Relaxed structures: I41/amd YSi2(001) on P63/mmc Hf2S(0001)

3 cells of YSi2(001) on 5 of Hf2S(0001), with [1-10] along [1-100]; the film is strained by +4.3% and +0.4% in the plane and −3.4% along its normal. The learned potential PET-MAD placed the film on the substrate, for up to three pairs of terminations. DFT then relaxed up to 6 Å on each side of the interface, with the rest of the substrate held and the rest of the film rigid, and the same atoms of each slab alone.

The interface (20 Hf, 10 S, 24 Si and 12 Y atoms), relaxed in r2SCAN+rVV10:
66
Lattice="0 5.8296 0 -8.4144 -2.9148 0 0 0 38.4" pbc="T T F"
S -6.734 -0.004 6.982
S -3.368 -0.004 6.982
S -5.051 2.911 6.982
S -1.685 2.911 6.982
S -0.002 5.826 6.982
Hf -5.048 -0.974 8.517
Hf -6.731 1.94 8.517
Hf -3.365 1.94 8.517
Hf 0.001 1.941 8.517
Hf -1.682 4.855 8.517
Hf -6.732 -1.944 10.926
Hf -5.049 0.971 10.926
Hf -1.683 0.971 10.926
Hf -3.366 3.886 10.926
Hf 0 3.886 10.926
S -8.409 -2.908 12.655
S -6.721 0.022 12.677
S -3.369 0.015 12.723
S -5.047 2.895 12.678
S -1.689 2.901 12.677
Hf -6.715 -1.917 14.388
Hf -3.384 3.857 14.412
Hf -0.031 3.914 14.399
Hf -5.082 0.987 14.515
Hf -1.604 0.959 14.459
Hf -5.03 -1.034 16.835
Hf -8.184 -0.782 16.79
Hf -3.15 1.825 16.847
Hf -7.018 2.144 16.803
Hf -1.842 4.755 16.803
Si -0.844 0.56 18.623
Si -6.336 0.439 18.689
Si -3.583 3.578 18.73
Y -6.373 3.443 19.93
Y -0.783 3.416 19.885
Y -3.595 0.444 19.979
Si -6.417 0.489 21.004
Si -0.77 0.482 20.969
Si -3.567 3.371 21.024
Si -7.824 -0.962 22.165
Si -5.007 1.941 22.17
Si -2.167 4.856 22.162
Y -4.999 -0.989 23.296
Y -7.795 1.932 23.319
Y -2.202 1.94 23.323
Si -7.806 -0.993 24.458
Si -5.002 1.921 24.458
Si -2.197 4.836 24.458
Si -3.592 0.472 25.627
Si -6.397 3.387 25.627
Si -0.787 3.387 25.627
Y -6.399 0.471 26.74
Y -0.789 0.471 26.74
Y -3.594 3.386 26.74
Si -3.592 0.469 27.917
Si -6.397 3.384 27.917
Si -0.787 3.384 27.917
Si -5.001 -0.984 29.114
Si -7.806 1.931 29.114
Si -2.196 1.931 29.114
Y -7.802 -0.99 30.322
Y -4.997 1.925 30.322
Y -2.192 4.839 30.322
Si -4.997 -0.994 31.391
Si -7.802 1.921 31.391
Si -2.193 1.921 31.391

The strained slab of I41/amd YSi2(001) alone (24 Si and 12 Y atoms), relaxed in r2SCAN+rVV10:
36
Lattice="0 5.8296 0 -8.4144 -2.9148 0 0 0 25.92" pbc="T T F"
Si -6.378 0.509 6.656
Si -0.769 0.509 6.656
Si -3.573 3.424 6.656
Y -3.574 0.509 7.765
Y -6.379 3.424 7.765
Y -0.769 3.424 7.765
Si -6.38 0.51 8.906
Si -0.77 0.51 8.906
Si -3.575 3.425 8.906
Si -7.779 -0.95 10.093
Si -4.974 1.965 10.093
Si -2.17 4.879 10.093
Y -4.976 -0.951 11.277
Y -7.78 1.964 11.277
Y -2.171 1.964 11.277
Si -7.783 -0.954 12.374
Si -4.978 1.961 12.374
Si -2.174 4.875 12.374
Si -3.569 0.511 13.543
Si -6.373 3.426 13.543
Si -0.764 3.426 13.543
Y -6.375 0.51 14.656
Y -0.766 0.51 14.656
Y -3.571 3.425 14.656
Si -3.568 0.508 15.833
Si -6.373 3.423 15.833
Si -0.764 3.423 15.833
Si -4.978 -0.945 17.03
Si -7.782 1.97 17.03
Si -2.173 1.97 17.03
Y -7.778 -0.951 18.238
Y -4.973 1.964 18.238
Y -2.169 4.879 18.238
Si -4.974 -0.955 19.307
Si -7.779 1.96 19.307
Si -2.169 1.96 19.307
